Relaxed structures from a DFT study of interstitial H in amorphous In-Ga-Zn oxide (In:Ga:Zn = 1:1:4)

They can include metastable forms and reference structures, such as a clean host or a free molecule. Learned potentials proposed many of the starting structures, and made any amorphous part.

A periodic cell (Ga12HIn12O84Zn48, charge +1), relaxed in r2SCAN:
157
Lattice="12.5053 0 0 0 12.5053 0 0 0 12.5053" pbc="T T T"
O 0.507 7.79 0.072
O 1.209 1.901 0.258
Zn 11.143 7.325 0.398
Ga 3.7 5.179 0.625
In 7.826 5.484 0.582
O 9.948 5.686 0.57
Zn 3.635 8.447 0.597
O 5.251 10.981 0.628
Zn 1.19 9.463 0.748
O 5.533 8.013 0.759
Zn 6.662 9.652 0.84
O 10.482 12.117 0.858
O 1.792 5.28 1.042
O 5.995 2.734 1.146
Ga 7.481 1.673 1.222
O 0.576 11.194 1.213
In 10.848 1.754 1.328
Zn 1.208 3.482 1.402
Zn 1.471 0.421 1.554
O 8.973 2.632 1.701
O 3.284 0.738 2.057
Zn 1.151 6.812 2.142
O 2.378 8.413 2.07
O 11.814 3.53 2.168
In 5.041 12.214 2.211
Zn 10.706 5.097 2.313
O 11.684 6.814 2.311
O 4.319 5.251 2.404
H 9.239 11.219 2.398
Zn 5.916 4.078 2.536
O 7.088 5.844 2.452
Zn 5.505 6.998 2.475
O 7.011 0.53 2.671
O 12.359 0.891 2.727
O 7.075 9.589 2.674
In 11.699 11.413 2.924
O 1.932 3.257 3.347
O 9.476 11.11 3.34
O 11.977 9.39 3.458
Zn 8.822 3.167 3.629
Ga 11.03 7.823 3.7
O 9.196 7.93 3.732
Zn 2.954 1.621 3.782
Zn 3.021 4.829 3.898
O 9.614 4.914 3.931
Zn 2.93 8.193 3.923
Ga 8.405 9.552 3.92
In 12.46 2.8 4.007
O 6.925 3.312 3.995
Zn 8.162 6.22 4.038
Zn 8.549 0.295 4.059
O 9.917 1.628 4.12
O 1.813 6.459 4.147
O 4.889 7.924 4.08
O 5.03 11.438 4.117
Zn 5.756 9.669 4.168
Zn 6.187 1.498 4.29
O 4.511 2.215 4.73
Zn 0.613 9.653 5.02
O 2.369 0.245 5.085
O 11.397 6.864 5.224
O 2.567 9.619 5.222
Zn 3.577 11.288 5.344
O 12.172 11.394 5.258
O 7.397 10.021 5.364
Zn 5.842 4.05 5.464
O 12.278 4.411 5.48
O 4.138 5.128 5.527
O 6.874 5.845 5.51
O 7.388 0.667 5.619
Ga 0.617 6.204 5.564
Zn 5.101 6.875 5.744
O 12.341 1.773 5.788
Zn 10.34 4.962 5.774
Ga 0.798 0.21 5.992
Zn 10.399 1.675 6.006
O 0.689 8.214 6.377
O 9.938 9.283 6.471
Zn 4.154 1.936 6.57
Zn 10.741 11.054 6.62
In 6.667 11.541 6.685
O 9.441 3.246 6.76
Zn 11.299 7.995 6.874
O 4.787 10.622 6.945
O 2.385 2.903 6.976
O 9.796 0.2 7.11
O 5.986 2.908 7.068
Zn 0.436 3.314 7.07
Zn 3.043 4.705 7.072
O 9.521 6.197 7.116
Ga 7.678 6.086 7.158
O 1.284 5.676 7.275
O 4.258 7.731 7.33
In 2.463 8.828 7.262
O 7.103 7.822 7.373
In 7.843 1.874 7.452
Ga 8.525 8.957 7.55
O 1.008 0.2 7.787
O 3.999 0.839 8.146
O 7.411 10.251 8.205
Zn 2.183 1.558 8.421
In 5.636 9.032 8.422
O 11.411 10.768 8.439
O 6.819 0.312 8.523
Zn 3.877 11.48 8.496
Zn 10.179 3.522 8.601
O 7.047 5.161 8.579
O 11.997 2.926 8.712
Zn 5.602 3.892 8.71
O 2.344 10.348 8.72
O 11.793 7.51 8.813
O 3.893 4.838 8.877
Ga 0.817 6.439 8.908
Zn 10.092 6.583 8.962
In 10.38 0.214 9.134
Zn 3.907 6.729 9.121
O 2.163 7.69 9.222
Zn 0.633 11.428 9.156
O 9.086 1.967 9.271
O 9.176 8.367 9.309
Zn 5.265 0.991 9.645
Zn 7.378 11.329 9.842
O 9.918 4.98 9.893
O 5.259 10.736 9.899
O 5.266 7.724 10.02
In 11.055 9.384 9.954
O 2.077 2.339 10.143
O 6.053 2.675 10.185
Zn 7.946 5.251 10.195
Zn 2.708 4.161 10.264
O 1.066 5.282 10.321
O 9.332 11.361 10.284
O 12.061 0.286 10.448
Zn 1.979 9.262 10.386
In 0.087 2.316 10.673
Zn 7.939 2.15 10.803
O 0.274 10.195 10.844
Ga 8.53 8.499 11.136
O 4.096 0.386 11.167
O 7.596 6.925 11.446
Ga 4.373 11.11 11.524
O 8.096 3.966 11.66
Zn 10.131 4.269 11.716
Ga 5.559 7.007 11.657
Zn 1.51 6.376 11.827
O 10.256 8.575 11.76
O 7.699 10.005 11.775
Zn 2.968 1.733 11.895
O 11.027 2.654 11.94
Zn 5.57 3.389 11.886
O 2.999 9.866 11.903
O 3.578 3.674 12.018
O 3.512 6.716 12.019
Zn 12.027 11.65 12.061
O 7.784 0.766 12.159
Zn 8.959 11.701 12.15
O 5.708 5.317 12.424

A periodic cell (Ga12HIn12O84Zn48, charge +1), relaxed in HSE06:
157
Lattice="12.5053 0 0 0 12.5053 0 0 0 12.5053" pbc="T T T"
O 0.513 7.779 0.078
O 1.217 1.885 0.266
Zn 11.152 7.307 0.412
Ga 3.703 5.182 0.609
In 7.828 5.509 0.569
O 9.942 5.68 0.581
Zn 3.623 8.442 0.575
O 5.272 11.006 0.626
O 5.516 8.014 0.749
Zn 1.186 9.463 0.745
Zn 6.647 9.642 0.863
O 10.461 12.125 0.858
O 1.799 5.267 1.035
O 6 2.754 1.145
Ga 7.47 1.681 1.231
O 0.55 11.186 1.216
In 10.843 1.746 1.335
Zn 1.201 3.472 1.405
Zn 1.46 0.41 1.555
O 8.976 2.605 1.714
O 3.271 0.702 2.086
Zn 1.158 6.808 2.128
O 2.378 8.415 2.057
O 11.811 3.514 2.19
In 5.027 12.205 2.216
Zn 10.709 5.09 2.321
O 11.688 6.81 2.318
O 4.319 5.258 2.384
O 7.099 5.855 2.434
H 9.29 11.221 2.365
Zn 5.926 4.097 2.524
Zn 5.511 7.003 2.465
O 6.976 0.54 2.673
O 12.34 0.877 2.732
O 7.076 9.521 2.686
In 11.704 11.409 2.935
O 9.482 11.103 3.312
O 1.931 3.245 3.353
O 11.973 9.398 3.468
Zn 8.821 3.157 3.635
Ga 11.042 7.824 3.7
O 9.216 7.935 3.746
Zn 2.956 1.607 3.798
Zn 3.026 4.83 3.881
O 9.609 4.908 3.934
Zn 2.932 8.195 3.908
Ga 8.417 9.55 3.904
Zn 8.528 0.273 4.043
In 12.474 2.798 4.011
O 6.919 3.333 3.995
Zn 8.166 6.222 4.029
O 9.888 1.606 4.131
O 1.814 6.455 4.14
O 4.882 7.915 4.076
O 5.007 11.4 4.091
Zn 5.772 9.654 4.172
Zn 6.195 1.521 4.297
O 4.51 2.197 4.743
Zn 0.61 9.655 5.034
O 2.36 0.24 5.114
O 11.418 6.862 5.215
O 2.563 9.606 5.223
O 7.417 10.058 5.334
Zn 3.567 11.276 5.324
O 12.174 11.39 5.277
Zn 5.852 4.064 5.472
O 12.281 4.407 5.48
O 4.137 5.121 5.52
O 6.881 5.865 5.519
O 7.385 0.667 5.62
Ga 0.623 6.195 5.552
Zn 5.089 6.867 5.733
O 12.332 1.773 5.775
Zn 10.341 4.944 5.77
Ga 0.786 0.214 6.003
Zn 10.387 1.651 6.004
O 0.69 8.224 6.393
O 9.944 9.275 6.501
Zn 4.148 1.948 6.584
Zn 10.755 11.039 6.652
In 6.674 11.536 6.665
O 9.43 3.226 6.762
Zn 11.297 7.973 6.86
O 4.807 10.618 6.939
O 2.376 2.906 6.993
O 9.814 0.183 7.125
O 5.986 2.926 7.072
Zn 0.427 3.303 7.069
Zn 3.044 4.702 7.07
O 9.533 6.186 7.113
Ga 7.69 6.105 7.159
O 1.3 5.693 7.257
O 4.268 7.748 7.326
In 2.468 8.827 7.254
In 7.827 1.881 7.441
O 7.137 7.838 7.392
Ga 8.554 8.969 7.605
O 0.959 0.215 7.8
O 3.974 0.835 8.149
O 7.407 10.259 8.19
Zn 2.169 1.55 8.424
In 5.655 9.03 8.406
O 6.776 0.334 8.467
O 11.373 10.736 8.498
Zn 3.902 11.47 8.485
Zn 10.164 3.5 8.607
O 7.058 5.188 8.581
O 11.995 2.958 8.724
Zn 5.617 3.922 8.711
O 2.341 10.361 8.685
O 11.806 7.479 8.811
O 3.895 4.852 8.872
Ga 0.849 6.441 8.891
Zn 10.1 6.561 8.955
In 10.331 0.186 9.147
Zn 3.917 6.745 9.117
O 2.172 7.708 9.208
Zn 0.602 11.429 9.153
O 9.059 1.959 9.261
O 9.208 8.365 9.332
Zn 5.239 1.028 9.632
Zn 7.326 11.389 9.791
O 9.907 4.971 9.897
O 5.277 10.745 9.902
O 5.276 7.741 10.014
In 11.149 9.282 9.954
O 2.044 2.34 10.146
O 6.049 2.691 10.181
Zn 7.946 5.261 10.204
Zn 2.704 4.154 10.25
O 1.088 5.302 10.304
O 9.208 11.436 10.284
Zn 2.024 9.3 10.362
O 12.007 0.282 10.451
In 0.061 2.294 10.659
Zn 7.929 2.151 10.806
O 0.298 10.194 10.847
O 4.093 0.393 11.162
Ga 8.57 8.513 11.158
O 7.612 6.946 11.45
Ga 4.395 11.13 11.528
Ga 5.569 7.024 11.649
O 8.09 3.975 11.672
Zn 10.121 4.262 11.721
O 10.305 8.556 11.745
Zn 1.517 6.37 11.825
Zn 2.957 1.744 11.881
Zn 5.58 3.406 11.888
O 3.025 9.882 11.894
O 7.767 9.975 11.874
O 11.064 2.676 11.971
O 3.589 3.682 12.003
O 3.516 6.714 12.006
Zn 11.995 11.641 12.064
O 7.757 0.787 12.172
Zn 8.912 11.704 12.165
O 5.719 5.337 12.407

A periodic cell (Ga12HIn12O84Zn48, charge -1), relaxed in r2SCAN:
157
Lattice="12.5053 0 0 0 12.5053 0 0 0 12.5053" pbc="T T T"
O 0.441 7.709 0.061
O 1.382 1.725 0.51
Zn 11.064 7.315 0.456
Zn 3.563 8.427 0.495
Ga 3.708 5.184 0.6
In 7.757 5.174 0.633
O 9.892 5.663 0.598
O 5.457 8.025 0.741
O 5.12 10.949 0.714
O 10.47 12.177 0.733
Zn 1.086 9.372 0.763
Zn 6.576 9.684 0.892
O 1.791 5.218 1.025
O 6.483 3.187 1.097
O 0.458 11.098 1.131
In 10.951 1.784 1.198
Ga 7.597 1.722 1.272
H 4.706 1.433 1.405
Zn 1.258 3.416 1.438
Zn 1.411 0.243 1.736
O 9.123 2.661 1.711
O 2.337 8.349 2.003
Zn 1.115 6.739 2.109
O 11.865 3.53 2.157
In 4.995 12.375 2.187
Zn 10.711 5.067 2.295
O 4.292 5.233 2.401
O 11.664 6.808 2.353
Zn 5.537 7.049 2.45
O 7.077 5.878 2.451
In 11.382 11.335 2.641
O 7.138 0.596 2.688
O 12.21 0.794 2.72
Zn 5.891 4.147 2.685
O 7.015 9.471 2.702
O 2.91 12.409 2.846
O 1.892 3.179 3.409
O 11.957 9.427 3.433
O 9.534 11.142 3.596
Zn 8.844 3.198 3.659
Ga 11.024 7.858 3.732
O 9.194 7.978 3.748
Zn 2.913 8.134 3.844
Ga 8.464 9.67 3.778
Zn 2.876 1.599 3.893
Zn 2.995 4.77 3.896
O 9.61 4.968 3.916
Zn 8.695 0.307 4.049
In 12.317 2.682 3.989
O 6.95 3.297 4.032
Zn 8.161 6.28 4.012
O 1.82 6.42 4.103
O 4.867 7.902 4.075
O 9.993 1.759 4.226
Zn 5.709 9.657 4.152
O 5.179 11.498 4.185
Zn 6.228 1.456 4.268
Zn 3.274 11.416 4.588
O 4.537 2.207 4.671
Zn 0.632 9.697 4.957
O 2.613 9.672 5.022
O 11.441 6.939 5.274
O 12.266 4.424 5.396
O 7.442 9.918 5.358
O 2.532 0.426 5.535
Zn 5.822 3.981 5.502
O 4.127 5.084 5.51
O 6.867 5.801 5.486
Ga 0.641 6.218 5.539
O 12.355 11.381 5.495
O 7.396 0.609 5.604
Zn 10.38 5.022 5.731
Zn 5.111 6.823 5.722
O 12.387 1.784 5.836
Zn 10.448 1.751 6.119
Ga 0.844 0.246 6.209
O 0.854 8.245 6.327
O 10.038 9.303 6.382
Zn 4.021 1.796 6.483
Zn 10.75 11.105 6.569
In 6.458 11.541 6.583
O 9.339 3.26 6.749
Zn 11.464 8.147 6.898
Ga 8.327 9.115 6.877
Zn 0.491 3.4 6.999
O 9.783 0.227 7.097
O 2.418 2.934 7.069
O 5.964 2.863 7.092
Zn 3.094 4.73 7.11
Ga 7.687 6.031 7.132
O 9.511 6.133 7.081
In 2.67 8.962 7.117
O 4.781 10.374 7.084
O 1.277 5.648 7.242
O 4.29 7.635 7.319
O 7.151 7.788 7.289
In 7.83 1.812 7.409
O 0.875 0.394 8.019
O 7.457 10.261 8.032
O 4.018 0.786 8.153
In 5.757 8.956 8.437
O 11.336 10.787 8.444
O 6.779 0.278 8.474
Zn 2.283 1.581 8.508
Zn 10.051 3.634 8.549
Zn 3.92 11.426 8.525
O 11.905 3.099 8.56
O 7.036 5.191 8.599
O 2.304 10.39 8.635
Zn 5.63 3.872 8.722
O 11.81 7.562 8.773
O 3.92 4.836 8.922
Ga 0.831 6.486 8.855
Zn 10.033 6.729 8.87
In 10.3 0.173 9.123
Zn 3.89 6.744 9.149
Zn 0.578 11.399 9.13
O 2.185 7.716 9.171
O 9.079 1.972 9.255
O 9.137 8.347 9.504
Zn 5.284 0.961 9.639
Zn 7.381 11.274 9.716
O 9.957 5.101 9.832
O 5.346 10.707 9.941
O 5.311 7.692 10.021
In 10.916 9.427 9.981
O 2.015 2.368 10.22
O 6.027 2.645 10.213
O 1.071 5.287 10.249
Zn 7.991 5.402 10.192
Zn 2.722 4.174 10.3
Zn 1.938 9.279 10.298
O 9.252 11.345 10.298
In 12.482 2.381 10.4
O 11.934 0.361 10.463
Zn 7.933 2.154 10.79
O 0.224 10.197 10.768
O 4.052 0.336 11.106
Ga 8.55 8.472 11.292
O 8.204 3.97 11.509
Ga 4.391 11.08 11.536
Zn 10.195 4.386 11.635
O 7.609 6.888 11.568
Ga 5.636 7.017 11.668
Zn 1.468 6.33 11.8
O 2.983 9.851 11.806
Zn 2.928 1.663 11.887
O 11.26 2.874 11.939
Zn 5.546 3.365 11.905
O 7.689 9.987 11.895
O 3.452 6.686 11.967
O 10.26 8.711 11.95
Zn 12.021 11.66 11.989
O 3.586 3.616 12.053
O 7.778 0.817 12.191
Zn 8.855 11.666 12.188
O 5.647 5.321 12.369

A periodic cell (Ga12HIn12O84Zn48, charge -1), relaxed in HSE06:
157
Lattice="12.5053 0 0 0 12.5053 0 0 0 12.5053" pbc="T T T"
O 0.44 7.698 0.07
O 1.393 1.721 0.528
Zn 11.064 7.303 0.462
Zn 3.559 8.427 0.479
Ga 3.712 5.19 0.591
In 7.755 5.201 0.62
O 9.889 5.654 0.603
O 5.449 8.03 0.731
O 5.135 10.972 0.706
O 10.469 12.185 0.722
Zn 1.08 9.366 0.768
Zn 6.564 9.684 0.914
O 1.797 5.212 1.024
O 6.492 3.199 1.087
O 0.435 11.088 1.121
In 10.946 1.783 1.203
Ga 7.589 1.73 1.278
H 4.721 1.459 1.474
Zn 1.254 3.412 1.453
Zn 1.385 0.231 1.738
O 9.128 2.639 1.72
O 2.338 8.354 1.994
Zn 1.117 6.738 2.101
O 11.86 3.518 2.175
In 4.979 12.373 2.184
Zn 10.712 5.065 2.304
O 4.295 5.235 2.387
O 7.084 5.886 2.437
O 11.662 6.809 2.359
Zn 5.547 7.061 2.445
In 11.355 11.327 2.6
O 7.131 0.607 2.692
O 12.182 0.778 2.716
Zn 5.902 4.156 2.666
O 7.014 9.423 2.717
O 2.896 12.412 2.836
O 1.885 3.172 3.42
O 11.941 9.443 3.435
O 9.516 11.133 3.548
Zn 8.839 3.19 3.661
Ga 11.029 7.862 3.731
O 9.204 7.978 3.76
Zn 2.911 8.14 3.836
Ga 8.465 9.66 3.774
Zn 2.891 1.596 3.882
Zn 2.998 4.774 3.883
O 9.604 4.96 3.918
Zn 8.688 0.299 4.031
In 12.319 2.67 3.992
O 6.94 3.307 4.029
Zn 8.161 6.275 4.008
O 1.817 6.418 4.098
O 4.86 7.902 4.071
O 5.161 11.486 4.14
O 9.982 1.749 4.234
Zn 5.718 9.657 4.165
Zn 6.233 1.462 4.276
Zn 3.268 11.416 4.577
O 4.538 2.195 4.688
Zn 0.626 9.709 4.956
O 2.608 9.67 5.026
O 11.449 6.931 5.262
O 12.265 4.415 5.398
O 7.458 9.93 5.359
O 2.526 0.422 5.532
Zn 5.824 3.978 5.51
O 4.124 5.077 5.508
O 6.869 5.811 5.496
Ga 0.639 6.205 5.527
O 7.4 0.605 5.612
O 12.37 11.37 5.552
Zn 10.376 5.01 5.728
Zn 5.102 6.816 5.711
O 12.382 1.776 5.828
Zn 10.439 1.726 6.12
Ga 0.849 0.251 6.221
O 0.848 8.243 6.318
O 10.043 9.297 6.394
Zn 3.981 1.78 6.48
Zn 10.763 11.092 6.606
In 6.498 11.547 6.606
O 9.341 3.241 6.758
Zn 11.462 8.125 6.884
Ga 8.333 9.121 6.874
Zn 0.479 3.387 6.999
O 9.791 0.212 7.117
O 2.404 2.932 7.085
O 5.988 2.879 7.103
Zn 3.087 4.721 7.107
Ga 7.69 6.043 7.134
O 9.512 6.126 7.08
In 2.649 8.945 7.109
O 4.826 10.391 7.072
O 1.282 5.66 7.228
O 4.291 7.661 7.307
O 7.163 7.799 7.291
In 7.825 1.821 7.411
O 0.879 0.396 8.027
O 7.466 10.255 8.036
O 4.007 0.789 8.161
In 5.761 8.96 8.419
O 6.77 0.289 8.454
Zn 2.28 1.583 8.528
O 11.31 10.767 8.489
Zn 3.931 11.421 8.494
O 11.91 3.109 8.575
Zn 10.05 3.612 8.56
O 7.04 5.221 8.607
O 2.308 10.389 8.598
Zn 5.643 3.894 8.722
Ga 0.851 6.49 8.842
O 11.82 7.548 8.767
O 3.92 4.848 8.913
Zn 10.046 6.707 8.868
In 10.263 0.148 9.14
Zn 3.903 6.757 9.138
Zn 0.562 11.391 9.113
O 2.193 7.727 9.152
O 9.068 1.96 9.255
O 9.172 8.333 9.524
Zn 5.275 0.98 9.636
Zn 7.353 11.294 9.703
O 9.952 5.09 9.838
O 5.345 10.722 9.938
O 5.317 7.713 10.014
In 10.974 9.356 9.981
O 1.987 2.378 10.232
O 6.029 2.656 10.209
O 1.086 5.312 10.24
Zn 7.998 5.41 10.2
Zn 2.716 4.177 10.29
Zn 1.973 9.303 10.276
O 9.189 11.376 10.311
In 12.462 2.357 10.395
O 11.905 0.355 10.451
Zn 7.928 2.16 10.794
O 0.242 10.186 10.759
O 4.057 0.351 11.12
Ga 8.576 8.486 11.301
O 8.2 3.979 11.52
Ga 4.401 11.099 11.533
Zn 10.19 4.369 11.644
O 7.619 6.908 11.569
Ga 5.65 7.035 11.659
Zn 1.474 6.326 11.807
O 3.004 9.863 11.794
Zn 2.92 1.682 11.888
O 11.272 2.864 11.948
Zn 5.554 3.385 11.899
O 10.291 8.706 11.943
O 3.598 3.631 12.042
O 3.454 6.686 11.962
O 7.724 9.968 11.958
Zn 12.006 11.646 11.972
O 7.763 0.832 12.201
Zn 8.833 11.678 12.199
O 5.658 5.341 12.356

A periodic cell (Ga12HIn12O84Zn48, charge -1), relaxed in r2SCAN:
157
Lattice="12.5053 0 0 0 12.5053 0 0 0 12.5053" pbc="T T T"
O 0.999 1.94 0.358
Zn 11.118 7.306 0.4
O 5.087 10.82 0.429
Zn 3.597 8.351 0.495
In 7.741 5.213 0.598
O 9.881 5.565 0.588
Ga 3.708 5.192 0.667
Zn 1.167 9.37 0.706
O 10.804 12.22 0.746
O 5.492 7.987 0.774
Zn 6.621 9.673 0.756
O 1.809 5.31 1.128
In 11.131 1.787 1.224
O 6.545 3.189 1.155
O 0.718 11.155 1.195
Ga 7.469 1.603 1.292
Zn 1.246 3.526 1.526
Zn 1.443 0.422 1.654
O 3.252 0.907 1.928
O 2.395 8.375 2.046
In 4.753 12.021 2.015
O 9.109 1.924 2.113
O 11.84 3.556 2.185
Zn 10.734 5.118 2.312
O 11.722 6.821 2.256
O 6.46 0.574 2.434
O 7.097 5.897 2.445
Zn 1.224 6.781 2.374
O 4.317 5.216 2.468
Zn 5.481 6.986 2.475
O 7.177 9.868 2.526
Zn 5.951 4.173 2.728
O 12.386 0.832 2.819
In 11.756 11.305 2.79
O 1.926 3.225 3.437
O 12.112 9.328 3.425
O 9.789 11.263 3.433
Ga 11.037 7.845 3.642
O 9.22 8.119 3.592
Ga 8.618 9.873 3.644
O 4.404 10.725 3.598
Zn 9.355 0.594 3.668
Zn 3.264 8.919 3.658
Zn 3.019 1.637 3.796
Zn 8.904 3.244 3.753
O 9.568 5.037 3.878
Zn 3.01 4.839 3.988
Zn 8.188 6.43 3.968
In 12.406 2.757 4.085
O 7.006 3.299 4.075
O 5 7.975 4.062
Zn 5.978 9.704 4.095
Zn 6.28 1.444 4.159
O 1.71 6.28 4.213
O 10.352 2.104 4.392
O 4.616 2.051 4.757
O 2.476 0.155 4.958
O 7.873 0.642 4.974
Zn 0.612 9.575 5.071
O 11.287 6.842 5.152
O 7.544 10.222 5.174
H 7.726 12.208 5.204
O 2.541 9.567 5.342
Zn 3.671 11.223 5.37
O 12.321 11.352 5.368
Zn 5.999 4.175 5.534
O 12.18 4.387 5.543
O 6.944 5.96 5.48
O 4.215 5.144 5.564
Ga 0.51 6.176 5.594
Zn 5.088 6.963 5.731
Zn 10.26 4.982 5.761
O 0.121 1.754 5.937
Ga 0.994 0.142 6.003
Zn 10.706 1.81 6.282
O 0.554 8.07 6.375
O 9.893 9.372 6.427
Zn 4.308 2.036 6.629
Zn 10.781 11.09 6.551
O 9.44 3.303 6.783
Ga 8.126 9.494 6.814
Zn 11.071 7.914 6.87
O 4.77 10.793 6.934
O 9.893 0.272 7.088
O 2.553 2.936 7.062
O 6.059 3.016 7.08
Zn 0.581 3.417 7.095
Zn 3.129 4.788 7.133
O 9.514 6.294 7.102
Ga 7.676 6.351 7.15
O 6.993 8.07 7.135
In 7.969 1.785 7.19
O 1.251 5.554 7.315
In 2.342 8.594 7.266
O 4.234 7.712 7.376
In 6.231 12.228 7.634
O 1.502 0.035 7.78
O 4.219 0.793 8.207
O 7.322 10.434 8.217
Zn 3.416 11.451 8.312
In 5.571 9.114 8.427
O 11.316 10.822 8.431
Zn 2.345 1.614 8.48
O 6.965 5.415 8.545
O 11.992 2.932 8.636
Zn 10.138 3.493 8.634
Zn 5.656 3.966 8.718
O 2.063 10.113 8.653
O 11.77 7.439 8.817
O 3.903 4.857 8.964
Ga 0.718 6.289 8.967
Zn 10.01 6.648 9.001
Zn 0.56 11.397 9.069
In 10.334 0.171 9.159
O 9.056 1.897 9.204
Zn 3.913 6.749 9.251
O 2.1 7.501 9.261
O 9.133 8.32 9.427
O 6.728 0.194 9.714
O 4.711 10.621 9.692
O 9.912 4.98 9.843
O 5.324 7.735 10.039
In 10.851 9.453 10.005
Zn 4.98 0.967 10.068
Zn 7.921 5.183 10.123
O 2.11 2.33 10.216
O 5.816 2.735 10.222
Zn 7.502 11.037 10.184
O 12.139 0.341 10.333
Zn 2.78 4.142 10.367
O 1.001 5.116 10.393
Zn 1.72 9.081 10.351
O 9.501 11.274 10.496
Zn 7.671 1.89 10.58
In 0.08 2.398 10.594
O 0.143 10.182 10.79
Ga 8.504 8.298 11.178
O 3.726 0.244 11.331
Ga 4.106 10.94 11.392
O 8.061 3.843 11.505
O 7.595 6.729 11.507
O 7.354 9.662 11.511
Zn 10.059 4.251 11.646
Ga 5.656 7.019 11.662
O 10.97 2.641 11.838
Zn 1.439 6.286 11.883
O 10.145 8.603 11.937
O 2.784 9.697 11.854
Zn 5.597 3.436 11.953
O 3.439 6.639 11.962
Zn 12.209 11.67 11.967
Zn 2.823 1.725 12.113
O 7.818 0.791 12.221
O 3.575 3.587 12.184
Zn 9.246 12.086 12.207
O 5.609 5.341 12.445
O 0.44 7.797 12.38

A periodic cell (Ga12HIn12O84Zn48, charge -1), relaxed in HSE06:
157
Lattice="12.5053 0 0 0 12.5053 0 0 0 12.5053" pbc="T T T"
O 1.008 1.918 0.387
Zn 11.107 7.307 0.418
O 5.077 10.845 0.43
Zn 3.581 8.333 0.474
In 7.745 5.226 0.597
O 9.879 5.566 0.602
Ga 3.703 5.182 0.656
Zn 1.174 9.367 0.672
O 10.805 12.225 0.728
O 5.475 7.989 0.76
Zn 6.591 9.676 0.756
O 6.562 3.192 1.149
O 1.809 5.292 1.122
O 0.709 11.153 1.15
In 11.137 1.79 1.228
Ga 7.479 1.61 1.298
Zn 1.241 3.512 1.548
Zn 1.435 0.413 1.675
O 3.242 0.868 1.976
O 2.393 8.381 2.033
In 4.76 12.027 2.023
O 9.119 1.915 2.118
O 11.836 3.542 2.207
Zn 10.744 5.122 2.324
O 11.717 6.831 2.275
O 6.452 0.589 2.424
O 7.101 5.901 2.434
Zn 1.224 6.781 2.356
O 4.315 5.207 2.451
Zn 5.475 6.973 2.456
O 7.187 9.859 2.517
Zn 5.96 4.175 2.708
In 11.702 11.286 2.666
O 12.351 0.798 2.814
O 12.085 9.366 3.425
O 9.78 11.257 3.397
O 1.912 3.203 3.456
O 9.226 8.122 3.599
Zn 3.281 8.928 3.638
Ga 8.618 9.868 3.637
O 4.422 10.731 3.595
Zn 9.367 0.588 3.678
Ga 11.041 7.862 3.652
Zn 3.017 1.62 3.825
Zn 8.904 3.238 3.766
O 9.566 5.031 3.882
Zn 3.005 4.832 3.977
Zn 8.191 6.424 3.964
O 5.006 7.97 4.045
In 12.396 2.742 4.095
O 7.001 3.309 4.072
Zn 5.987 9.696 4.077
Zn 6.291 1.45 4.158
O 1.699 6.263 4.194
O 10.353 2.099 4.404
O 4.624 2.024 4.768
O 2.476 0.156 5.009
O 7.875 0.627 4.967
Zn 0.616 9.607 5.06
O 11.293 6.853 5.155
O 7.551 10.206 5.167
H 7.722 12.199 5.2
O 2.548 9.562 5.319
Zn 3.674 11.216 5.363
Zn 6.01 4.179 5.542
O 12.175 4.389 5.536
O 6.946 5.969 5.49
O 12.342 11.34 5.475
O 4.215 5.14 5.553
Ga 0.511 6.178 5.579
Zn 5.086 6.957 5.715
Zn 10.263 4.985 5.763
O 0.119 1.755 5.941
Ga 0.996 0.148 6.045
Zn 10.702 1.806 6.294
O 0.574 8.069 6.348
O 9.885 9.368 6.45
Zn 4.317 2.041 6.637
Zn 10.775 11.082 6.581
O 9.417 3.282 6.789
Ga 8.118 9.486 6.809
Zn 11.092 7.926 6.867
O 4.781 10.813 6.94
O 9.896 0.272 7.108
O 2.555 2.938 7.074
O 6.06 3.024 7.087
Zn 0.582 3.425 7.086
Zn 3.133 4.785 7.127
O 9.508 6.283 7.105
In 7.96 1.772 7.2
Ga 7.675 6.349 7.16
O 7 8.067 7.158
In 2.347 8.599 7.235
O 1.258 5.559 7.294
O 4.237 7.734 7.36
In 6.239 12.227 7.652
O 1.502 0.058 7.821
O 4.226 0.799 8.218
O 7.312 10.424 8.212
Zn 3.423 11.456 8.313
In 5.565 9.117 8.423
Zn 2.367 1.627 8.496
O 11.289 10.814 8.466
O 11.979 2.959 8.626
Zn 10.115 3.492 8.634
O 6.974 5.414 8.556
O 2.058 10.116 8.605
Zn 5.665 3.969 8.727
O 11.786 7.433 8.791
Ga 0.738 6.303 8.941
O 3.909 4.862 8.958
Zn 10.037 6.644 8.989
Zn 0.542 11.386 9.045
In 10.309 0.157 9.165
O 9.055 1.884 9.216
Zn 3.921 6.757 9.23
O 2.112 7.515 9.229
O 9.164 8.306 9.472
O 6.719 0.169 9.73
O 4.694 10.602 9.697
O 9.905 4.983 9.846
O 5.332 7.731 10.033
In 10.845 9.462 10.036
Zn 4.987 0.967 10.072
Zn 7.929 5.207 10.138
O 2.072 2.351 10.222
O 5.832 2.731 10.23
Zn 7.503 11.011 10.174
O 12.106 0.355 10.32
Zn 1.747 9.107 10.307
Zn 2.772 4.156 10.359
O 1.011 5.143 10.368
O 9.494 11.269 10.505
Zn 7.667 1.873 10.583
In 0.049 2.398 10.556
O 0.15 10.175 10.779
Ga 8.518 8.305 11.208
O 3.713 0.249 11.322
Ga 4.101 10.952 11.394
O 8.064 3.862 11.52
O 7.599 6.743 11.524
O 7.369 9.665 11.53
Zn 10.054 4.256 11.649
Ga 5.662 7.023 11.656
O 2.789 9.694 11.835
O 11.017 2.678 11.864
Zn 1.432 6.279 11.882
Zn 12.222 11.69 11.935
Zn 5.608 3.449 11.953
O 3.434 6.623 11.955
O 10.145 8.631 11.976
Zn 2.796 1.737 12.086
O 7.831 0.799 12.234
O 3.586 3.586 12.17
Zn 9.229 12.064 12.217
O 5.615 5.351 12.444
O 0.43 7.776 12.401
